Relaxed structures from a DFT study of these cases:
- an N dangling bond (backed by three Ga) with added H near the interface of Al2SiO5 on GaN(0001)
- an N dangling bond (backed by three Ga) near the interface of Al2SiO5 on GaN(0001)

They can include metastable forms and reference structures, such as a clean host or a free molecule. Learned potentials proposed many of the starting structures, and made any amorphous part.

A periodic cell (Al30Ga75H4N75O76Si15, charge +2), relaxed in HSE06:
275
Lattice="11.4785 0 0 -0.4415 11.47 0 0.5053 -0.5656 23.5528" pbc="T T T"
N 3.612 0.921 0.049
N 1.052 10.143 0.027
N 0.479 1.668 0.077
N 2.707 3.944 0.132
N 8.148 5.53 0.062
N 10.351 7.841 0.067
N 9.419 10.856 0.066
Ga 3.658 7.54 0.426
Ga 8.51 0.715 0.514
Ga 5.413 1.433 0.536
Ga 7.617 3.711 0.537
Ga 10.685 2.996 0.649
Ga 9.932 6.005 0.638
Ga 6.841 6.819 0.611
Ga 5.932 9.827 0.56
Ga 2.848 10.568 0.628
Ga 2.242 2.164 0.72
Ga 1.446 5.289 0.677
Ga 0.638 8.346 0.674
Ga 8.974 9.068 0.695
Ga -0.303 11.373 0.715
Ga 4.458 4.36 0.77
N 3.683 7.515 2.432
N 8.503 0.671 2.483
N 5.425 1.418 2.497
N 7.622 3.721 2.512
N 6.75 6.785 2.542
N 5.892 9.851 2.511
N 2.315 2.167 2.635
N 10.706 2.968 2.59
N 1.456 5.274 2.606
N 9.854 6.027 2.576
N 0.606 8.318 2.591
N 8.975 9.076 2.61
N 2.795 10.59 2.564
N -0.316 11.356 2.628
N 4.525 4.464 2.65
Ga 6.751 0.158 3.178
Ga 3.671 0.901 3.223
Ga 8.934 2.45 3.188
Ga 5.881 3.188 3.206
Ga 11.162 4.749 3.233
Ga 8.075 5.498 3.188
Ga 4.986 6.272 3.193
Ga 1.934 7.044 3.219
Ga 10.307 7.804 3.234
Ga 7.194 8.569 3.206
Ga 4.126 9.305 3.156
Ga 1.033 10.1 3.249
Ga 9.378 10.873 3.223
Ga 0.54 1.68 3.258
Ga 2.746 3.963 3.259
N 6.74 0.155 5.128
N 8.941 2.444 5.135
N 5.857 3.204 5.144
N 8.062 5.506 5.136
N 4.97 6.272 5.131
N 7.18 8.566 5.145
N 4.096 9.318 5.117
N 3.652 0.908 5.166
N 0.551 1.676 5.194
N 2.755 3.965 5.188
N 11.16 4.741 5.168
N 1.901 7.044 5.159
N 10.288 7.811 5.17
N 1.009 10.102 5.183
N 9.381 10.867 5.162
Ga 11.588 -0.11 5.827
Ga 8.5 0.668 5.795
Ga 5.415 1.425 5.792
Ga 2.322 2.179 5.826
Ga 10.703 2.957 5.798
Ga 7.621 3.718 5.78
Ga 4.53 4.487 5.784
Ga 1.446 5.259 5.806
Ga 9.832 6.021 5.78
Ga 6.731 6.782 5.781
Ga 3.664 7.547 5.801
Ga 0.576 8.318 5.819
Ga 8.944 9.078 5.798
Ga 5.852 9.839 5.784
Ga 2.779 10.589 5.815
N 8.499 0.671 7.739
N 5.397 1.435 7.732
N 10.705 2.956 7.744
N 7.611 3.716 7.725
N 4.51 4.491 7.73
N 1.441 5.259 7.747
N 9.832 6.02 7.718
N 6.71 6.781 7.725
N 3.65 7.54 7.737
N 8.933 9.075 7.745
N 5.839 9.845 7.733
N 11.572 -0.112 7.782
N 2.312 2.179 7.784
N 0.568 8.33 7.766
N 2.757 10.588 7.776
Ga 8.055 5.516 8.314
Ga 6.727 0.167 8.355
Ga 3.651 0.9 8.396
Ga 0.531 1.674 8.396
Ga 8.942 2.453 8.376
Ga 5.832 3.226 8.359
Ga 2.754 3.981 8.39
Ga 11.154 4.743 8.355
Ga 4.949 6.261 8.402
Ga 1.892 7.043 8.389
Ga 10.273 7.805 8.362
Ga 7.161 8.563 8.376
Ga 4.086 9.303 8.414
Ga 0.986 10.111 8.444
Ga 9.354 10.852 8.41
N 8.064 5.53 10.239
N 6.717 0.196 10.285
N 8.947 2.474 10.338
N 5.815 3.243 10.303
N 11.158 4.74 10.304
N 1.882 7.044 10.322
N 10.286 7.794 10.301
N 7.141 8.554 10.322
N 3.646 0.894 10.363
N 0.51 1.67 10.365
N 2.728 3.974 10.361
N 4.929 6.241 10.36
N 4.078 9.276 10.358
N 0.953 10.142 10.45
N 9.305 10.853 10.374
Ga 5.41 1.446 10.923
Ga 2.296 2.169 10.89
Ga 7.595 3.776 10.851
Ga 1.425 5.284 10.943
Ga 9.82 6.02 10.851
Ga 6.709 6.759 10.892
Ga 0.558 8.304 10.936
Ga 5.838 9.864 10.93
Ga 11.472 -0.087 11.029
Ga 8.447 0.699 10.959
Ga 10.702 2.988 10.961
Ga 4.492 4.481 11.017
Ga 8.912 9.022 11
Ga 2.788 10.563 11.015
Ga 3.628 7.511 11.099
H 9.076 8.833 12.511
O 7.57 3.811 12.702
O 9.771 5.655 12.701
O 6.815 6.382 12.682
O 5.915 10.293 12.666
O 8.332 1.042 12.844
O 5.468 1.81 12.788
O 2.265 1.942 12.768
O 1.156 5.462 12.835
O 0.825 8.16 12.779
O 3.122 10.34 12.798
O 11.036 0.349 12.889
O 11.126 3.139 12.868
O 4.12 4.12 12.877
O 3.506 7.095 12.881
Al 7.122 2.248 13.403
Al 0.592 1.732 13.479
Al 11.131 4.817 13.463
Al 8.173 5.426 13.504
Al 3.883 2.186 13.59
Al 2.065 6.714 13.749
Al 9.472 0.131 13.901
O 8.047 10.075 14.131
Si 0.401 8.822 14.194
Si 6.361 10.034 14.157
Al 6.292 6.997 14.279
Si 2.689 10.703 14.262
Si 4.174 4.752 14.387
O 1.106 10.283 14.35
O 3.74 0.72 14.642
O 8.059 7.009 14.647
O 10.37 8.835 14.602
O 5.883 8.593 14.673
O 5.46 5.561 14.827
O 8.708 4.465 14.88
O 2.859 5.519 15.04
Al 8.704 8.612 14.992
O 0.862 1.682 15.14
O 7.107 2.316 15.092
O 3.936 3.237 15.093
O 1.091 7.585 15.092
O 6.36 -0.339 15.231
O 11.178 5.225 15.243
O 9.78 0.689 15.488
O 3.271 10.106 15.705
Si 9.753 4.725 15.998
Al 4.971 0.012 16.131
Al 11.526 6.76 16.431
Al 0.971 0.755 16.523
Si 6.644 2.446 16.568
O 8.461 9.14 16.595
O 5.178 1.697 16.806
Al 3.425 2.515 16.752
O 10.084 3.334 16.805
O 1.769 3.503 16.92
Al 2.727 5.097 16.866
O 9.703 6.086 16.93
O 0.664 10.519 16.892
Al 9.443 1.242 17.039
O 2.659 0.92 17.155
O 6.604 3.9 17.215
Al 2.526 10.528 17.309
O 1.443 6.199 17.399
O 3.878 6.634 17.497
O 11.102 8.108 17.477
O 7.729 1.636 17.586
Al 11.683 3.231 17.627
O 6.767 6.875 17.638
O 3.938 3.966 17.729
O 11.336 1.403 17.873
O 4.182 10.792 17.895
Si 0.323 9.389 18.032
Si 8.225 9.664 18.063
O 9.488 -0.274 18.233
Al 8.501 6.756 18.193
Si 5.309 6.97 18.249
O 1.972 9.035 18.206
Al 2.431 7.324 18.398
O 6.776 10.231 18.386
Al 5.496 4.091 18.514
O 11.326 4.188 19.021
O 8.603 8.359 18.98
Al 5.246 9.978 19.01
O 4.831 8.271 19.102
Al 10.817 0.203 19.291
O 8.831 5.36 19.298
O 11.25 10.2 19.273
Al 7.553 2.012 19.375
O 5.379 5.67 19.359
O 9.189 2.644 19.488
Si 9.838 4.179 19.657
O 6.205 3.069 19.753
O 2.196 6.969 20.019
O 7.69 0.796 20.687
O 10.713 1.002 20.893
O 5.482 10.253 20.86
Al 5.516 6.22 20.997
O 10.285 3.877 21.249
O 6.373 7.679 21.215
O 1.7 -0.318 21.314
O 1.479 2.607 21.348
O 2.466 4.747 21.324
O 9.496 7.271 21.324
O 3.018 9.288 21.285
O 8.121 9.887 21.314
O 0.359 8.627 21.444
Al 9.352 2.234 21.478
O 4.653 2.582 21.477
O 0.478 6.064 21.502
Si 2.38 6.371 21.497
Si 6.902 10.898 21.502
O 7.789 3.154 21.57
Al 0.548 4.23 21.636
O 4.039 6.883 21.578
Al 8.031 8.17 21.575
Al 4.639 8.687 21.572
Al 0.813 1.052 21.779
Si 6.176 3.123 21.765
Al 3.102 3.211 21.843
Si 1.568 9.667 21.809
Si 10.976 7.326 21.879
O 5.86 4.917 22.124
H 4.07 0.361 22.584
H 8.687 4.943 22.597
H 9.917 10.242 22.6
N 7.223 -0.375 23.283
N 9.469 1.909 23.393
N 2.357 6.514 23.383
N 6.298 2.668 23.518
N 11.736 4.171 23.54
N 5.61 5.48 23.526
N 7.785 8.013 23.509
N 4.695 8.774 23.48
